Relaxed crystal structures

NaTiS2 (R-3m), relaxed in PBE:
{"group": "R-3m", "cell": {"a": 3.56, "c": 20.116}, "sites": [["Na", "3a", 0, 0, 0], ["Ti", "3b", 0, 0, 0.5], ["S", "6c", 0, 0, 0.2371]]}

CaTi2S4 (P2/m), relaxed in r2SCAN+rVV10:
{"group": "P2/m", "cell": {"a": 6.023, "b": 3.575, "c": 6.797, "beta": 107.35}, "sites": [["Ti", "1a", 0, 0, 0], ["Ti", "1e", 0.5, 0.5, 0], ["Ca", "1f", 0, 0.5, 0.5], ["S", "2m", 0.7347, 0, 0.2202], ["S", "2n", 0.2415, 0.5, 0.2152]]}

Na2Ti3S6 (R-3), relaxed in r2SCAN+rVV10:
{"group": "R-3", "cell": {"a": 6.023, "c": 20.419}, "sites": [["Na", "6c", 0, 0, 0.3333], ["Ti", "3b", 0, 0, 0.5], ["Ti", "6c", 0, 0, 0.1651], ["S", "18f", -0.0008, 0.3331, 0.0971]]}

TiSnS2 (R-3m), relaxed in r2SCAN+rVV10:
{"group": "R-3m", "cell": {"a": 3.378, "c": 25.375}, "sites": [["Sn", "3a", 0, 0, 0], ["Ti", "3b", 0, 0, 0.5], ["S", "6c", 0, 0, 0.1099]]}

InTiS2 (R-3m), relaxed in r2SCAN+rVV10:
{"group": "R-3m", "cell": {"a": 3.367, "c": 25.56}, "sites": [["In", "3a", 0, 0, 0], ["Ti", "3b", 0, 0, 0.5], ["S", "6c", 0, 0, 0.1104]]}

In2TiS2 (P-3m1), relaxed in r2SCAN+rVV10:
{"group": "P-3m1", "cell": {"a": 3.355, "c": 11.2}, "sites": [["Ti", "1a", 0, 0, 0], ["S", "2d", "1/3", "2/3", 0.1293], ["In", "2d", "1/3", "2/3", 0.3738]]}

TlTiS2 (R-3m), relaxed in r2SCAN:
{"group": "R-3m", "cell": {"a": 3.44, "c": 25.194}, "sites": [["Tl", "3a", 0, 0, 0], ["Ti", "3b", 0, 0, 0.5], ["S", "6c", 0, 0, 0.2233]]}

Tl2TiS2 (P-3m1), relaxed in r2SCAN+rVV10:
{"group": "P-3m1", "cell": {"a": 3.406, "c": 11.194}, "sites": [["Ti", "1a", 0, 0, 0], ["S", "2d", "1/3", "2/3", 0.1288], ["Tl", "2d", "2/3", "1/3", 0.3657]]}

NaTi2S4 (P2/m), relaxed in r2SCAN+rVV10:
{"group": "P2/m", "cell": {"a": 5.925, "b": 3.453, "c": 7.071, "beta": 106.44}, "sites": [["Ti", "1a", 0, 0, 0], ["Ti", "1e", 0.5, 0.5, 0], ["Na", "1f", 0, 0.5, 0.5], ["S", "2m", 0.7356, 0, 0.2109], ["S", "2n", 0.2389, 0.5, 0.2092]]}

Li2Ti3S6 (R-3), relaxed in r2SCAN+rVV10:
{"group": "R-3", "cell": {"a": 5.911, "c": 18.488}, "sites": [["Li", "6c", 0, 0, 0.3332], ["Ti", "3b", 0, 0, 0.5], ["Ti", "6c", 0, 0, 0.1649], ["S", "18f", -0.0009, 0.3334, 0.0883]]}

LiTiS2 (P-3m1), relaxed in PBE:
{"group": "P-3m1", "cell": {"a": 3.437, "c": 6.221}, "sites": [["Ti", "1a", 0, 0, 0], ["Li", "1b", 0, 0, 0.5], ["S", "2d", "1/3", "2/3", 0.2369]]}
